Relaxed structures from a DFT study of the reaction OH* → H* + O* on Al-terminated RuAl(100) precovered with 20.5 O per nm²

They can include metastable forms and reference structures, such as a clean host or a free molecule. Learned potentials proposed many of the starting structures, and made any amorphous part.

A slab (Al48O22Ru36), relaxed in rev-vdW-DF2 with the first 48 atoms held:
106
Lattice="10.7907 0 0 -4.1503 9.9606 0 0 0 25" pbc="T T F"
Al 0 0 6
Al 4.15 0.83 6
Al 8.3 1.66 6
Al 1.66 2.49 6
Al 5.81 3.32 6
Al -0.83 4.15 6
Al 3.32 4.98 6
Al 7.471 5.81 6
Al 0.83 6.64 6
Al 4.98 7.471 6
Al -1.66 8.3 6
Al 2.49 9.131 6
Ru 2.075 0.415 7.496
Ru 6.225 1.245 7.496
Ru -0.415 2.075 7.496
Ru 3.735 2.905 7.496
Ru 7.886 3.735 7.496
Ru 1.245 4.565 7.496
Ru 5.395 5.395 7.496
Ru -1.245 6.225 7.496
Ru 2.905 7.056 7.496
Ru 7.055 7.886 7.496
Ru 0.415 8.716 7.496
Ru 4.565 9.546 7.496
Al 0 0 8.993
Al 4.15 0.83 8.993
Al 8.3 1.66 8.993
Al 1.66 2.49 8.993
Al 5.81 3.32 8.993
Al -0.83 4.15 8.993
Al 3.32 4.98 8.993
Al 7.471 5.81 8.993
Al 0.83 6.64 8.993
Al 4.98 7.471 8.993
Al -1.66 8.3 8.993
Al 2.49 9.131 8.993
Ru 2.075 0.415 10.489
Ru 6.225 1.245 10.489
Ru -0.415 2.075 10.489
Ru 3.735 2.905 10.489
Ru 7.886 3.735 10.489
Ru 1.245 4.565 10.489
Ru 5.395 5.395 10.489
Ru -1.245 6.225 10.489
Ru 2.905 7.056 10.489
Ru 7.055 7.886 10.489
Ru 0.415 8.716 10.489
Ru 4.565 9.546 10.489
Al 4.157 0.821 11.931
Al 8.297 1.691 11.925
Al 1.649 2.491 11.915
Al -0.839 4.154 11.934
Al 3.346 4.943 11.947
Al 7.508 5.778 11.925
Al 0.881 6.628 11.889
Al 4.971 7.481 11.909
Al -1.737 8.328 11.922
Al 2.467 9.153 11.935
Al -4.126 9.953 11.931
Al 5.775 3.327 11.96
Ru -1.143 6.307 13.347
Ru 2.042 0.429 13.44
Ru 6.259 1.327 13.44
Ru -0.405 2.114 13.429
Ru 3.66 2.788 13.442
Ru 1.291 4.607 13.437
Ru 2.931 7.07 13.401
Ru 0.313 8.642 13.351
Ru 4.608 9.607 13.386
Ru 7.825 3.66 13.476
Ru 5.502 5.493 13.469
Ru 6.955 7.734 13.456
O -1.792 4.98 14.765
O 3.712 8.437 14.789
O 9.562 0.91 14.899
O 0.464 3.391 14.898
O 4.569 4.051 14.875
O 2.145 5.887 14.947
O -0.381 7.467 14.926
O -3.076 9.043 14.934
O 0.881 9.935 14.862
O 2.763 1.604 14.98
Al 7.334 5.533 15.403
Al 2.438 9.495 15.574
Al 8.458 2.257 15.694
Al 5.653 2.721 15.683
O 7.099 3.747 15.737
O 7.022 1.232 15.776
Al 3.377 4.885 15.984
Al -1.864 8.03 15.971
Al 1.555 2.47 16.105
Al -0.61 4.417 16.1
Al 1.011 6.909 16.054
Al 6.484 9.916 16.093
Al 3.811 0.622 16.158
O 7.836 6.784 16.451
Al 4.167 7.743 16.538
O 4.422 6.076 16.654
O 2.251 8.097 16.687
O 0.892 1.081 16.83
O 4.68 1.927 16.843
O 9.473 3.036 16.82
O 2.354 3.801 16.798
O 0.085 5.76 16.889
O 5.271 8.988 16.896
O -0.907 9.136 16.864
